Relaxed structures: Ia-3 Ho2O3(100) on Pm-3m RbHgF3(100)

1 cell of Ho2O3(100) on 5 of RbHgF3(100), with [010] along [012]; the film is strained by −3.5% and −3.5% in the plane and +3.8% along its normal. The learned potential PET-MAD placed the film on the substrate, for up to three pairs of terminations. DFT then relaxed up to 6 Å on each side of the interface, with the rest of the substrate held and the rest of the film rigid, and the same atoms of each slab alone.

The interface (75 F, 25 Hg, 64 Ho, 96 O and 25 Rb atoms), relaxed in r2SCAN+rVV10:
285
Lattice="4.5295 9.059 0 -9.059 4.5295 0 0 0 60.48" pbc="T T F"
F -2.282 2.269 7.894
F -6.812 6.798 7.894
F -2.282 6.798 7.894
F 2.248 6.798 7.894
F -2.282 11.328 7.894
Rb -4.542 4.524 8.317
Rb -0.012 4.524 8.317
Rb -4.542 9.053 8.317
Rb -0.012 9.053 8.317
Rb 4.517 9.053 8.317
Hg -2.272 2.265 10.113
Hg -6.802 6.794 10.113
Hg -2.272 6.794 10.113
Hg 2.257 6.794 10.113
Hg -2.272 11.324 10.113
F -0.007 2.247 10.233
F -6.815 4.529 10.231
F -2.286 4.529 10.231
F 2.244 4.529 10.231
F -4.536 6.776 10.233
F -0.007 6.776 10.233
F -2.286 9.058 10.231
F 2.244 9.058 10.231
F -4.536 11.306 10.233
F -0.007 11.306 10.233
F -2.265 2.267 12.385
F -6.794 6.796 12.385
F -2.265 6.796 12.385
F 2.265 6.796 12.385
F -2.265 11.326 12.385
Rb -4.536 4.522 12.479
Rb -0.007 4.522 12.479
Rb -4.536 9.052 12.479
Rb -0.007 9.052 12.479
Rb 4.523 9.052 12.479
F -4.529 2.265 14.646
Hg -2.265 2.265 14.646
F 0 2.265 14.646
F -6.794 4.529 14.646
F -2.265 4.529 14.646
F 2.265 4.529 14.646
Hg -6.794 6.794 14.646
F -4.529 6.794 14.646
Hg -2.265 6.794 14.646
F 0 6.794 14.646
Hg 2.265 6.794 14.646
F -2.265 9.059 14.646
F 2.265 9.059 14.646
F -4.529 11.324 14.646
Hg -2.265 11.324 14.646
Rb 0 0 16.911
F -2.265 2.265 16.911
Rb -4.529 4.529 16.911
Rb 0 4.529 16.911
F -6.794 6.794 16.911
F -2.265 6.794 16.911
F 2.265 6.794 16.911
Rb -4.529 9.059 16.911
Rb 0 9.059 16.911
F -2.265 11.324 16.911
F -4.529 2.265 19.176
Hg -2.265 2.265 19.176
F 0 2.265 19.176
F -6.794 4.529 19.176
F -2.265 4.529 19.176
F 2.265 4.529 19.176
Hg -6.794 6.794 19.176
F -4.529 6.794 19.176
Hg -2.265 6.794 19.176
F 0 6.794 19.176
Hg 2.265 6.794 19.176
F -2.265 9.059 19.176
F 2.265 9.059 19.176
F -4.529 11.324 19.176
Hg -2.265 11.324 19.176
Rb 0 0 21.44
F -2.265 2.265 21.44
Rb -4.529 4.529 21.44
Rb 0 4.529 21.44
F -6.794 6.794 21.44
F -2.265 6.794 21.44
F 2.265 6.794 21.44
Rb -4.529 9.059 21.44
Rb 0 9.059 21.44
F -2.265 11.324 21.44
F -4.529 2.265 23.705
Hg -2.265 2.265 23.705
F 0 2.265 23.705
F -6.794 4.529 23.705
F -2.265 4.529 23.705
F 2.265 4.529 23.705
Hg -6.794 6.794 23.705
F -4.529 6.794 23.705
Hg -2.265 6.794 23.705
F 0 6.794 23.705
Hg 2.265 6.794 23.705
F -2.265 9.059 23.705
F 2.265 9.059 23.705
F -4.529 11.324 23.705
Hg -2.265 11.324 23.705
Rb -4.733 9.219 25.581
Rb -0.15 4.875 25.796
F -2.659 6.282 25.818
F 2.515 6.663 25.841
F -2.111 11.228 25.887
Rb -4.809 4.541 26.128
Rb -4.404 13.041 26.103
Rb 0.389 9.759 26.367
F -0.411 7.337 27.077
F -2.688 2.973 27.22
F -7.066 5.731 27.21
Hg -2.453 7.832 27.396
F -6.157 8.469 27.84
F -4.354 6.636 28.017
F -3.528 9.524 28.009
F 0.762 5.439 28.173
F 1.782 8.08 28.349
F -0.357 1.138 28.622
F -1.874 5.671 28.687
F -5.374 3.892 28.763
O -3.8 12.35 28.758
F -0.871 9.153 28.974
Ho -7.254 5.167 29.247
Hg -2.627 3.078 29.333
Hg 0.759 3.789 29.374
Ho -0.03 7.142 29.429
Hg -5.511 9.622 29.376
Hg -2.387 11.135 29.635
Ho 3.253 8.579 29.83
Ho -3.699 6.229 29.985
O -2.072 1.539 30.75
O 1.187 2.406 30.73
O -5.65 5.498 30.787
O -1.783 7.11 30.813
O -5.405 11 30.836
O 0.399 5.461 30.942
O -3.08 4.415 31.141
O 1.326 8.084 31.056
O -4.376 8.011 31.151
O -8.717 4.455 31.291
O -1.405 10.716 31.459
Ho -0.412 1.74 32.243
Ho -5.053 3.969 32.213
Ho -1.357 5.414 32.248
Ho -6.114 7.137 32.212
Ho -2.477 8.574 32.217
Ho 0.838 9.918 32.159
Ho 1.891 6.314 32.283
Ho -3.88 11.675 32.359
O -1.092 3.564 33.382
O -6.427 8.99 33.356
O -6.832 3.516 33.475
O -0.62 8.992 33.451
O -5.117 5.699 33.605
O -2.403 6.846 33.623
O 2.567 9.91 33.605
O -4.163 2.573 33.661
O -7.818 6.569 33.695
O 3.48 7.147 33.675
O -3.327 9.961 33.742
O 0.3 5.971 33.762
Ho 0.771 3.996 34.617
Ho -1.463 10.791 34.617
Ho -2.37 2.72 34.942
Ho -6.888 5.033 34.985
Ho -0.643 7.512 34.994
Ho -5.166 9.804 34.968
Ho -3.76 6.268 35.283
Ho 3.019 8.544 35.311
O -3.306 4.279 36.173
O -8.693 4.826 36.175
O 1.164 7.705 36.175
O -4.223 8.254 36.175
O -0.597 3.473 36.274
O 2.128 4.529 36.274
O -1.107 9.388 36.273
O -1.892 12.202 36.273
O -2.267 1.216 36.575
O -5.619 5.832 36.575
O -1.911 6.7 36.575
O -5.262 11.316 36.575
Ho -0.368 1.736 37.685
Ho -4.896 4.002 37.685
Ho -1.652 4.835 37.684
Ho 1.898 6.266 37.685
Ho -5.877 7.698 37.685
Ho -2.632 8.532 37.685
Ho 0.613 9.364 37.685
Ho -3.611 12.228 37.685
O -4.176 2.17 38.794
O -0.001 5.745 38.794
O -7.527 6.787 38.794
O -3.354 10.362 38.794
O -3.37 4.859 39.097
O -4.157 7.674 39.097
O 1.667 8.002 39.096
O 4.392 9.059 39.096
O -1.1 3.176 39.195
O -6.488 3.725 39.196
O -1.041 8.809 39.196
O -6.429 9.355 39.195
Ho 0.765 4.001 40.068
Ho -1.5 10.797 40.07
Ho -2.921 3.014 40.409
Ho -7.451 5.28 40.409
Ho -0.079 7.252 40.408
Ho -4.61 9.518 40.409
Ho 3.03 8.532 40.749
Ho -3.764 6.266 40.751
O -1.959 1.46 41.623
O -5.63 5.441 41.623
O -1.899 7.091 41.624
O -5.571 11.073 41.622
O 1.158 2.594 41.722
O 0.373 5.408 41.722
O -2.862 10.267 41.723
O -0.137 11.323 41.722
O -8.705 4.435 42.024
O -2.997 4.522 42.024
O -4.531 8.01 42.024
O 1.175 8.097 42.023
Ho -0.368 1.738 43.133
Ho -4.896 4.001 43.133
Ho -1.347 5.434 43.133
Ho 1.898 6.267 43.133
Ho -6.181 7.099 43.133
Ho -2.632 8.531 43.133
Ho 0.917 9.963 43.133
Ho -3.917 11.629 43.133
O -6.795 3.48 44.243
O -1.089 3.568 44.243
O -6.441 8.964 44.243
O -0.733 9.052 44.242
O -5.128 5.737 44.544
O -2.403 6.794 44.544
O 3.424 7.124 44.545
O 2.637 9.938 44.545
O -4.164 2.561 44.643
O 0.306 5.99 44.644
O -7.835 6.544 44.645
O -3.365 9.97 44.643
Ho 0.765 4.002 45.518
Ho -1.499 10.795 45.516
Ho -2.371 2.758 45.859
Ho -6.931 4.976 45.889
Ho -0.591 7.562 45.877
Ho -5.159 9.764 45.856
Ho -3.766 6.249 46.181
Ho 3.028 8.53 46.258
O -3.323 4.289 47.112
O -4.223 8.199 47.073
O -0.624 3.417 47.249
O -8.729 4.913 47.19
O 1.199 7.63 47.202
O -0.984 9.404 47.188
O -1.995 12.188 47.204
O 2.162 4.581 47.252
O -2.431 1.287 47.413
O -1.872 6.692 47.418
O -5.113 11.273 47.369
O -5.646 5.795 47.475
Ho -4.986 3.995 48.602
Ho -1.602 4.923 48.55
Ho -5.884 7.612 48.597
Ho -2.575 8.485 48.577
Ho -0.617 1.649 48.7
Ho 2.169 6.33 48.694
Ho 0.707 9.286 48.719
Ho -3.72 12.28 48.715
O 3.056 8.532 49.321
O 0.209 5.607 49.582
O -7.745 6.933 49.59
O -3.444 10.296 49.699
O -3.353 4.886 49.936
O -4.13 7.593 49.925
O -4.083 2.146 50.009
O -0.983 8.831 50.013
O -6.546 3.637 50.092
O -6.331 9.416 50.402
O -1.194 3.101 50.489
Ho 0.793 4.019 50.792
Ho -1.659 10.687 50.941
Ho -3.075 3.428 51.247
Ho -4.378 9.145 51.304
O -2.895 10.018 52.498

The strained slab of Ia-3 Ho2O3(100) alone (64 Ho and 96 O atoms), relaxed in r2SCAN+rVV10:
160
Lattice="4.5295 9.059 0 -9.059 4.5295 0 0 0 38.4" pbc="T T F"
O -0.174 0.253 7.213
Ho -7.742 5.629 8.415
Ho 0.006 6.886 8.466
Ho 3.132 8.651 8.759
Ho -3.85 6.254 8.934
O -5.784 5.395 9.288
O -1.846 7.134 9.271
O -5.559 11.18 9.589
O -2.079 1.439 9.654
O 1.058 2.671 9.743
O 0.32 5.419 9.736
O 1.021 8.131 9.703
O -8.685 4.513 9.992
O -4.36 7.843 10.128
O -3.275 4.708 10.152
O -1.585 10.806 10.372
Ho -5.235 3.952 10.983
Ho -2.433 8.636 10.985
Ho 0.762 10.057 10.959
Ho -3.865 11.585 10.969
Ho -0.494 1.807 11.086
Ho -1.429 5.382 11.109
Ho 1.939 6.293 11.064
Ho -6.252 7.194 11.063
O -1.178 3.598 12.217
O -6.476 9.02 12.158
O -0.629 8.995 12.243
O -7.001 3.546 12.282
O -5.235 5.707 12.384
O -2.42 6.869 12.391
O 3.475 7.152 12.437
O 2.456 9.943 12.447
O -4.253 2.649 12.452
O 0.27 5.998 12.543
O -3.389 9.906 12.471
O -7.895 6.617 12.578
Ho 0.708 4.038 13.447
Ho -1.553 10.814 13.376
Ho -2.454 2.729 13.766
Ho -6.959 5.049 13.789
Ho -0.685 7.528 13.791
Ho -5.198 9.834 13.759
Ho -3.826 6.283 14.046
Ho 2.974 8.551 14.084
O -3.362 4.296 14.97
O -8.749 4.843 14.972
O 1.108 7.723 14.971
O -4.28 8.271 14.971
O -0.654 3.49 15.07
O 2.072 4.546 15.07
O -1.163 9.405 15.069
O -1.948 12.219 15.07
O -2.323 1.233 15.372
O -5.675 5.85 15.371
O -1.967 6.717 15.372
O -5.318 11.333 15.371
Ho -0.424 1.754 16.481
Ho -4.953 4.019 16.481
Ho -1.708 4.852 16.481
Ho 1.842 6.283 16.481
Ho -5.933 7.715 16.481
Ho -2.689 8.55 16.481
Ho 0.557 9.381 16.481
Ho -3.668 12.245 16.481
O -4.232 2.187 17.591
O -0.057 5.762 17.59
O -7.583 6.804 17.59
O -3.41 10.38 17.591
O -3.427 4.876 17.893
O -4.214 7.691 17.893
O 1.61 8.019 17.892
O 4.336 9.076 17.892
O -1.156 3.193 17.991
O -6.545 3.742 17.992
O -1.097 8.826 17.993
O -6.485 9.372 17.991
Ho 0.709 4.018 18.864
Ho -1.556 10.814 18.866
Ho -2.977 3.031 19.205
Ho -7.507 5.297 19.205
Ho -0.135 7.269 19.205
Ho -4.666 9.535 19.205
Ho -3.82 6.284 19.547
Ho 2.973 8.549 19.545
O -2.015 1.477 20.42
O -5.686 5.458 20.419
O -1.955 7.108 20.42
O -5.627 11.091 20.418
O 1.102 2.611 20.518
O 0.316 5.425 20.518
O -2.918 10.284 20.519
O -0.193 11.341 20.519
O -8.761 4.452 20.82
O -3.053 4.539 20.82
O -4.588 8.027 20.82
O 1.119 8.114 20.82
Ho -0.424 1.755 21.93
Ho -4.952 4.019 21.93
Ho -1.403 5.451 21.93
Ho 1.842 6.284 21.929
Ho -6.238 7.116 21.929
Ho -2.689 8.548 21.929
Ho 0.861 9.98 21.929
Ho -3.973 11.646 21.929
O -6.851 3.497 23.039
O -1.145 3.585 23.039
O -6.497 8.982 23.039
O -0.789 9.069 23.039
O -5.184 5.754 23.34
O -2.459 6.812 23.341
O 3.368 7.141 23.342
O 2.581 9.956 23.341
O -4.22 2.578 23.439
O 0.25 6.007 23.441
O -7.891 6.562 23.441
O -3.421 9.987 23.439
Ho 0.708 4.02 24.314
Ho -1.556 10.813 24.312
Ho -2.427 2.775 24.655
Ho -6.987 4.993 24.685
Ho -0.647 7.58 24.674
Ho -5.215 9.781 24.652
Ho -3.822 6.266 24.978
Ho 2.972 8.547 25.054
O -3.379 4.306 25.909
O -4.279 8.216 25.869
O -0.68 3.434 26.045
O 2.106 4.598 26.049
O -8.785 4.93 25.986
O 1.142 7.647 25.998
O -1.04 9.422 25.985
O -2.051 12.205 26
O -2.487 1.304 26.209
O -1.928 6.709 26.215
O -5.17 11.29 26.165
O -5.703 5.812 26.271
Ho -1.658 4.94 27.346
Ho -5.042 4.012 27.398
Ho -5.941 7.63 27.394
Ho -2.631 8.503 27.373
Ho -0.674 1.667 27.496
Ho 2.113 6.347 27.491
Ho 0.651 9.303 27.515
Ho -3.776 12.297 27.511
O 3 8.55 28.117
O 0.153 5.625 28.378
O -7.801 6.95 28.386
O -3.5 10.313 28.495
O -3.409 4.903 28.733
O -4.186 7.61 28.721
O -4.139 2.163 28.805
O -1.04 8.848 28.809
O -6.602 3.654 28.888
O -6.387 9.434 29.198
O -1.251 3.119 29.285
Ho 0.737 4.036 29.588
Ho -1.715 10.704 29.737
Ho -3.131 3.445 30.043
Ho -4.434 9.162 30.1
O -2.951 10.035 31.294

The interface (75 F, 25 Hg, 64 Ho, 96 O and 25 Rb atoms), relaxed in r2SCAN+rVV10:
285
Lattice="4.5295 9.059 0 -9.059 4.5295 0 0 0 60.48" pbc="T T F"
F -2.282 2.269 7.505
F -6.812 6.798 7.505
F -2.282 6.798 7.505
F 2.248 6.798 7.505
F -2.282 11.328 7.505
Rb -4.542 4.524 7.928
Rb -0.012 4.524 7.928
Rb -4.542 9.053 7.928
Rb -0.012 9.053 7.928
Rb 4.517 9.053 7.928
Hg -2.272 2.265 9.724
Hg -6.802 6.794 9.724
Hg -2.272 6.794 9.724
Hg 2.257 6.794 9.724
Hg -2.272 11.324 9.724
F -0.007 2.247 9.844
F -6.815 4.529 9.842
F -2.286 4.529 9.842
F 2.244 4.529 9.842
F -4.536 6.776 9.844
F -0.007 6.776 9.844
F -2.286 9.058 9.842
F 2.244 9.058 9.842
F -4.536 11.306 9.844
F -0.007 11.306 9.844
F -2.265 2.267 11.996
F -6.794 6.796 11.996
F -2.265 6.796 11.996
F 2.265 6.796 11.996
F -2.265 11.326 11.996
Rb -4.536 4.522 12.09
Rb -0.007 4.522 12.09
Rb -4.536 9.052 12.09
Rb -0.007 9.052 12.09
Rb 4.523 9.052 12.09
F -4.529 2.265 14.257
Hg -2.265 2.265 14.257
F 0 2.265 14.257
F -6.794 4.529 14.257
F -2.265 4.529 14.257
F 2.265 4.529 14.257
Hg -6.794 6.794 14.257
F -4.529 6.794 14.257
Hg -2.265 6.794 14.257
F 0 6.794 14.257
Hg 2.265 6.794 14.257
F -2.265 9.059 14.257
F 2.265 9.059 14.257
F -4.529 11.324 14.257
Hg -2.265 11.324 14.257
Rb 0 0 16.522
F -2.265 2.265 16.522
Rb -4.529 4.529 16.522
Rb 0 4.529 16.522
F -6.794 6.794 16.522
F -2.265 6.794 16.522
F 2.265 6.794 16.522
Rb -4.529 9.059 16.522
Rb 0 9.059 16.522
F -2.265 11.324 16.522
F -4.529 2.265 18.787
Hg -2.265 2.265 18.787
F 0 2.265 18.787
F -6.794 4.529 18.787
F -2.265 4.529 18.787
F 2.265 4.529 18.787
Hg -6.794 6.794 18.787
F -4.529 6.794 18.787
Hg -2.265 6.794 18.787
F 0 6.794 18.787
Hg 2.265 6.794 18.787
F -2.265 9.059 18.787
F 2.265 9.059 18.787
F -4.529 11.324 18.787
Hg -2.265 11.324 18.787
Rb 0 0 21.051
F -2.265 2.265 21.051
Rb -4.529 4.529 21.051
Rb 0 4.529 21.051
F -6.794 6.794 21.051
F -2.265 6.794 21.051
F 2.265 6.794 21.051
Rb -4.529 9.059 21.051
Rb 0 9.059 21.051
F -2.265 11.324 21.051
F -4.529 2.265 23.316
Hg -2.265 2.265 23.316
F 0 2.265 23.316
F -6.794 4.529 23.316
F -2.265 4.529 23.316
F 2.265 4.529 23.316
Hg -6.794 6.794 23.316
F -4.529 6.794 23.316
Hg -2.265 6.794 23.316
F 0 6.794 23.316
Hg 2.265 6.794 23.316
F -2.265 9.059 23.316
F 2.265 9.059 23.316
F -4.529 11.324 23.316
Hg -2.265 11.324 23.316
Rb -4.564 13.512 25.149
Rb -4.575 4.707 25.258
F -2.321 6.612 25.543
F 1.96 7.338 25.491
F -1.543 2.228 25.625
F -6.83 6.408 25.599
Rb -0.354 8.703 25.666
F -1.579 11.479 25.739
Rb -0.022 4.955 25.823
Rb -4.542 8.316 25.807
F -4.644 10.909 26.015
Hg -2.681 2.505 27.247
Hg -2.896 11.287 27.404
F -6.786 8.764 27.546
F -4.681 6.11 27.732
Hg 2.639 6.819 27.747
F 0.592 6.852 27.724
Hg -7.094 6.785 27.932
F -1.13 9.867 28.092
F -7.594 4.764 28.199
F -1.457 4.505 28.428
F -3.723 8.549 28.607
O -4.545 11.544 28.698
F -0.345 2.018 28.822
O -3.643 2.902 28.886
F 2.097 9.247 29.038
Hg -3.391 6.031 29.324
Ho 4.376 9.023 29.869
Ho -0.049 10.239 29.904
Ho -1.708 3.208 30.201
Ho -4.038 9.88 30.248
O -2.51 5.345 31.021
O -1.99 10.716 30.969
O -1.242 1.214 31.233
O -7.545 5.101 31.218
O -5.949 9.316 31.151
O -4.697 11.836 31.426
O -3.574 2.642 31.51
O 0.211 8.737 31.484
O -0.201 3.8 31.645
O -3.385 8.3 31.653
Ho -2.802 12.338 32.444
Ho -0.785 5.627 32.527
Ho 2.72 6.394 32.547
Ho 0.362 1.903 32.589
Ho -3.835 4.491 32.635
Ho -5.251 7.898 32.608
Ho -1.656 9.162 32.626
Ho 1.68 9.944 32.667
O -5.51 3.749 33.706
O -7.067 7.293 33.778
O -1.414 7.35 33.806
O 2.407 8.159 33.788
O -2.153 4.657 33.942
O 0.929 5.811 33.878
O -4.453 6.271 33.942
O -5.417 9.566 33.981
O -2.691 10.61 33.982
O -1.359 1.841 34.053
O -8.131 4.668 34.051
O 0.039 9.746 34.179
Ho -6.316 5.514 34.942
Ho 0.492 7.765 34.963
Ho 1.865 4.287 35.298
Ho -2.684 6.515 35.313
Ho 3.647 9.071 35.306
Ho -0.949 11.31 35.307
Ho -4.035 10.083 35.645
Ho -1.781 3.239 35.659
O -3.652 2.44 36.517
O 0.078 4.091 36.518
O -3.593 8.072 36.518
O -4.512 12.047 36.519
O -5.923 4.123 36.618
O -6.713 6.937 36.617
O -0.885 7.265 36.617
O 1.838 8.325 36.617
O -1.022 1.522 36.919
O -2.553 5.009 36.919
O -5.908 9.627 36.919
O -2.197 10.492 36.919
Ho 0.625 2.434 38.028
Ho -4.2 4.096 38.028
Ho -0.654 5.531 38.028
Ho 2.89 6.965 38.029
Ho -5.186 7.796 38.029
Ho -1.936 8.626 38.028
Ho 1.61 10.06 38.028
Ho -2.92 12.324 38.028
O -8.172 5.097 39.138
O -4.463 5.963 39.138
O 1.243 6.052 39.138
O -0.288 9.538 39.138
O -3.15 2.736 39.441
O -0.426 3.795 39.44
O -3.658 8.652 39.439
O -4.447 11.466 39.439
O -5.859 3.543 39.538
O -1.388 6.97 39.54
O -6.777 7.517 39.538
O 2.343 8.62 39.539
Ho -6.318 5.53 40.411
Ho 0.478 7.795 40.413
Ho 1.321 4.54 40.752
Ho -3.21 6.806 40.752
Ho 4.164 8.784 40.752
Ho -0.366 11.048 40.752
Ho -1.788 3.266 41.094
Ho -4.051 10.06 41.092
O -1.329 1.278 41.967
O -2.247 5.253 41.967
O -5.917 9.234 41.965
O -2.187 10.885 41.967
O -7.679 5 42.065
O -4.957 6.06 42.066
O 0.872 6.388 42.066
O 0.082 9.202 42.066
O -3.644 2.833 42.367
O 0.067 3.698 42.367
O -3.287 8.316 42.367
O -4.817 11.803 42.367
Ho 0.329 1.832 43.477
Ho -3.904 4.7 43.477
Ho -0.655 5.53 43.477
Ho 2.594 6.361 43.476
Ho -5.184 7.796 43.477
Ho -1.64 9.229 43.477
Ho 1.609 10.06 43.477
Ho -2.919 12.325 43.477
O -5.551 3.787 44.587
O -7.082 7.273 44.586
O -1.378 7.362 44.586
O 2.332 8.228 44.586
O -1.393 1.857 44.888
O -2.182 4.672 44.888
O -5.415 9.531 44.889
O -2.691 10.59 44.889
O -8.182 4.705 44.989
O 0.936 5.807 44.987
O -4.451 6.356 44.988
O 0.017 9.781 44.987
Ho -6.316 5.53 45.862
Ho 0.477 7.795 45.86
Ho 1.847 4.236 46.216
Ho -2.647 6.569 46.216
Ho 3.622 9.047 46.23
Ho -0.901 11.32 46.231
Ho -1.794 3.258 46.561
Ho -4.051 10.07 46.562
O 0.036 4.1 47.454
O -6.741 6.932 47.542
O -0.898 7.293 47.542
O -3.625 8.1 47.454
O -3.642 2.44 47.605
O -5.917 4.132 47.553
O 1.834 8.314 47.553
O -4.504 12.04 47.607
O -1.019 1.493 47.795
O -2.603 5.027 47.774
O -5.951 9.656 47.773
O -2.174 10.507 47.796
Ho -4.239 4.179 48.926
Ho 2.803 6.944 48.924
Ho 0.585 2.342 49.016
Ho -0.788 5.524 48.961
Ho -5.26 7.904 48.961
Ho -1.889 8.715 49.016
Ho 1.684 9.938 49.039
Ho -2.778 12.339 49.038
O -8.024 5.021 50.042
O 1.152 5.955 50.029
O -4.442 6.092 50.029
O -0.139 9.465 50.043
O -0.694 3.72 50.311
O -3.758 8.909 50.31
O -5.651 3.571 50.421
O 2.444 8.438 50.421
O -1.478 7.006 50.549
O -6.861 7.568 50.547
Ho -6.19 5.509 51.333
Ho 0.57 7.705 51.333
Ho 0.871 4.462 51.62
Ho -3.416 7.214 51.619
O 0.6 6.162 52.78
O -4.939 6.409 52.78

The strained slab of Ia-3 Ho2O3(100) alone (64 Ho and 96 O atoms), relaxed in r2SCAN+rVV10:
160
Lattice="4.5295 9.059 0 -9.059 4.5295 0 0 0 38.4" pbc="T T F"
O -3.188 2.412 7.289
O -4.207 11.687 7.29
Ho -0.162 10.655 8.438
Ho -4.46 13.379 8.438
Ho -1.927 3.265 8.722
Ho -4.136 10.166 8.722
O -1.264 1.21 9.489
O -2.096 10.871 9.491
O -2.457 5.212 9.596
O -6.011 9.419 9.595
O -7.44 5.065 9.725
O 0.174 8.967 9.723
O -3.656 2.697 10.017
O -0.101 3.751 10.008
O -3.428 8.415 10.009
O -4.724 11.89 10.016
Ho 0.361 1.91 10.999
Ho -0.809 5.507 10.969
Ho -5.256 7.927 10.971
Ho -1.679 9.152 11.001
Ho -3.858 4.619 11.092
Ho 2.677 6.366 11.09
Ho 1.679 9.938 11.053
Ho -2.787 12.338 11.055
O -5.506 3.771 12.218
O -7.081 7.298 12.19
O -1.399 7.342 12.191
O 2.37 8.194 12.218
O -1.367 1.855 12.446
O -2.187 4.657 12.434
O 0.931 5.81 12.389
O -4.459 6.351 12.39
O -5.407 9.54 12.434
O -2.675 10.565 12.448
O -8.143 4.702 12.557
O 0.044 9.748 12.555
Ho -6.309 5.541 13.405
Ho 0.471 7.777 13.403
Ho 1.864 4.27 13.749
Ho -2.667 6.531 13.75
Ho 3.624 9.082 13.759
Ho -0.932 11.294 13.759
Ho -1.79 3.241 14.103
Ho -4.038 10.072 14.105
O -3.658 2.44 14.966
O 0.072 4.091 14.968
O -3.599 8.072 14.967
O -4.518 12.047 14.968
O -5.928 4.123 15.067
O -6.719 6.937 15.067
O -0.891 7.265 15.066
O 1.832 8.325 15.066
O -1.028 1.522 15.368
O -2.559 5.009 15.368
O -5.915 9.627 15.368
O -2.203 10.492 15.368
Ho 0.619 2.434 16.477
Ho -4.206 4.097 16.477
Ho -0.66 5.531 16.477
Ho 2.884 6.965 16.478
Ho -5.191 7.796 16.478
Ho -1.942 8.626 16.477
Ho 1.604 10.061 16.477
Ho -2.926 12.324 16.477
O -8.178 5.097 17.587
O -4.469 5.963 17.587
O 1.237 6.052 17.587
O -0.294 9.538 17.587
O -3.156 2.736 17.89
O -0.432 3.796 17.889
O -3.664 8.652 17.888
O -4.453 11.466 17.889
O -5.865 3.543 17.988
O -1.394 6.97 17.989
O -6.783 7.517 17.987
O 2.337 8.621 17.989
Ho -6.324 5.53 18.86
Ho 0.472 7.795 18.862
Ho 1.315 4.54 19.202
Ho -3.216 6.806 19.201
Ho 4.158 8.784 19.201
Ho -0.372 11.048 19.202
Ho -1.794 3.266 19.543
Ho -4.058 10.06 19.541
O -1.335 1.278 20.416
O -2.253 5.253 20.417
O -5.923 9.234 20.415
O -2.193 10.885 20.416
O -7.685 5 20.515
O -4.963 6.06 20.515
O 0.866 6.388 20.515
O 0.076 9.202 20.515
O -3.65 2.833 20.816
O 0.061 3.698 20.817
O -3.293 8.316 20.816
O -4.824 11.803 20.817
Ho 0.323 1.832 21.926
Ho -3.91 4.7 21.926
Ho -0.661 5.53 21.926
Ho 2.588 6.361 21.926
Ho -5.19 7.796 21.926
Ho -1.646 9.229 21.926
Ho 1.603 10.06 21.926
Ho -2.925 12.325 21.926
O -5.558 3.787 23.036
O -7.088 7.273 23.036
O -1.384 7.362 23.035
O 2.326 8.228 23.035
O -1.399 1.857 23.337
O -2.188 4.672 23.337
O -5.421 9.531 23.338
O -2.697 10.59 23.338
O -8.188 4.706 23.438
O 0.93 5.807 23.436
O -4.457 6.356 23.437
O 0.011 9.782 23.436
Ho -6.322 5.53 24.311
Ho 0.471 7.795 24.309
Ho 1.841 4.236 24.665
Ho -2.653 6.569 24.666
Ho 3.616 9.047 24.679
Ho -0.907 11.321 24.68
Ho -1.8 3.258 25.01
Ho -4.057 10.07 25.011
O 0.03 4.1 25.904
O -3.631 8.1 25.903
O -5.923 4.132 26.002
O -6.747 6.932 25.991
O -0.904 7.293 25.991
O 1.828 8.314 26.002
O -3.648 2.44 26.054
O -4.51 12.04 26.056
O -1.025 1.493 26.244
O -2.609 5.027 26.224
O -5.957 9.656 26.223
O -2.18 10.507 26.245
Ho -4.245 4.179 27.375
Ho -0.794 5.524 27.41
Ho 2.797 6.944 27.373
Ho -5.266 7.904 27.411
Ho 0.579 2.342 27.465
Ho -1.895 8.715 27.466
Ho 1.678 9.938 27.488
Ho -2.784 12.339 27.487
O -8.03 5.021 28.491
O 1.146 5.955 28.478
O -4.448 6.092 28.478
O -0.145 9.465 28.493
O -0.7 3.72 28.761
O -3.764 8.91 28.76
O -5.657 3.571 28.87
O 2.438 8.438 28.87
O -1.484 7.006 28.998
O -6.867 7.568 28.996
Ho -6.196 5.509 29.782
Ho 0.564 7.705 29.782
Ho 0.865 4.462 30.069
Ho -3.422 7.214 30.068
O 0.594 6.162 31.229
O -4.945 6.41 31.229
